Relaxed surfaces of Mo3Se4 (R-3)

Miller indices refer to the conventional cell with roughly a = 9.5 Å, c = 11.2 Å. A slab's termination, or an adsorbate's site, needn't be the most stable one. Unless it was free, the lattice is the bulk crystal's, which may come from another functional.

A (10-11) slab with C added as an adsorbate (1 C, 12 Mo and 16 Se atoms), relaxed in RPBE with the first 14 atoms held:
29
Lattice="6.9156 0 0 -0.2317 6.9117 0 0 0 26.6506" pbc="T T F"
Se 4.688 2.438 6.043
Se 1.265 1.324 6.669
Mo 2.528 3.501 6.884
Se 3.795 5.738 7.032
Se 0.415 4.701 7.759
Mo 3.444 1.306 8.048
Mo 4.836 3.651 8.309
Mo 1.22 2.493 8.958
Mo 2.581 4.867 9.206
Se 5.628 1.469 9.437
Se 2.274 0.442 10.215
Mo 3.528 2.691 10.468
Se 4.784 4.927 10.519
Se 1.272 3.788 11.182
Se 4.487 2.037 12.95
Se 0.999 0.93 13.569
Mo 2.231 3.164 13.69
Se 3.562 5.416 13.987
Se 0.083 4.367 14.671
Mo 3.171 0.981 14.876
Mo 4.514 3.321 15.159
Mo 0.93 2.169 15.768
Mo 2.214 4.659 15.969
Se 5.345 1.074 16.314
Se 1.825 0.095 17.047
Mo 3.255 2.209 17.229
C 2.78 4.151 17.794
Se 4.671 4.316 17.822
Se 1.225 3.313 18.507

A (10-11) slab with C added as an adsorbate (1 C, 12 Mo and 16 Se atoms), relaxed in RPBE with the first 14 atoms held:
29
Lattice="6.9156 0 0 -0.2317 6.9117 0 0 0 26.6506" pbc="T T F"
Se 4.688 2.438 6.043
Se 1.265 1.324 6.669
Mo 2.528 3.501 6.884
Se 3.795 5.738 7.032
Se 0.415 4.701 7.759
Mo 3.444 1.306 8.048
Mo 4.836 3.651 8.309
Mo 1.22 2.493 8.958
Mo 2.581 4.867 9.206
Se 5.628 1.469 9.437
Se 2.274 0.442 10.215
Mo 3.528 2.691 10.468
Se 4.784 4.927 10.519
Se 1.272 3.788 11.182
Se 4.413 2.081 12.934
Se 0.897 1.042 13.829
Mo 2.187 3.23 13.793
Se 3.528 5.461 13.97
Se 0.185 4.486 14.679
Mo 3.142 1.05 14.963
Mo 4.658 3.454 15.057
Mo 0.659 2.353 16.065
Se 5.351 0.738 16.216
Mo 2.347 4.533 16.153
C 5.516 2.91 16.881
Se 1.966 0.172 17.171
Mo 3.504 2.282 17.254
Se 4.635 4.7 17.431
Se 1.464 3.332 18.31

A (10-11) slab with O added as an adsorbate (12 Mo, 1 O and 16 Se atoms), relaxed in RPBE with the first 14 atoms held:
29
Lattice="6.9156 0 0 -0.2317 6.9117 0 0 0 26.6506" pbc="T T F"
Se 4.688 2.438 6.043
Se 1.265 1.324 6.669
Mo 2.528 3.501 6.884
Se 3.795 5.738 7.032
Se 0.415 4.701 7.759
Mo 3.444 1.306 8.048
Mo 4.836 3.651 8.309
Mo 1.22 2.493 8.958
Mo 2.581 4.867 9.206
Se 5.628 1.469 9.437
Se 2.274 0.442 10.215
Mo 3.528 2.691 10.468
Se 4.784 4.927 10.519
Se 1.272 3.788 11.182
Se 4.468 2.118 12.942
Se 0.975 0.993 13.623
Mo 2.219 3.2 13.69
Se 3.5 5.427 14.012
Se 0.145 4.365 14.749
Mo 3.184 1.052 14.972
Mo 4.518 3.332 15.235
Mo 1.02 2.18 15.908
Mo 2.356 4.425 16.171
Se 5.357 1.135 16.4
Se 1.999 0.111 17.128
Se 4.508 4.359 17.569
Mo 3.519 2.037 18.001
Se 1.263 3.307 18.202
O 3.98 1.577 19.563

A (10-11) slab (12 Mo and 16 Se atoms), relaxed in r2SCAN:
28
Lattice="6.7758 0 0 -0.2124 6.7725 0 0 0 26.4236" pbc="T T F"
Se 4.665 2.389 7.288
Se 1.224 1.295 7.888
Mo 2.505 3.44 8.093
Se 3.771 5.651 8.224
Se 0.427 4.667 8.942
Mo 3.386 1.276 9.255
Mo 4.792 3.602 9.522
Mo 1.202 2.467 10.15
Mo 2.56 4.808 10.392
Se 5.55 1.417 10.636
Se 2.243 0.445 11.43
Mo 3.489 2.67 11.66
Se 4.755 4.877 11.707
Se 1.239 3.753 12.346
Se 4.475 2.143 14.078
Se 0.959 1.02 14.717
Mo 2.225 3.226 14.764
Se 3.471 5.451 14.993
Se 0.165 4.479 15.788
Mo 3.154 1.088 16.032
Mo 4.512 3.429 16.274
Mo 0.922 2.294 16.901
Mo 2.328 4.62 17.169
Se 5.287 1.229 17.481
Se 1.943 0.245 18.199
Mo 3.209 2.456 18.33
Se 4.49 4.601 18.535
Se 1.049 3.507 19.136
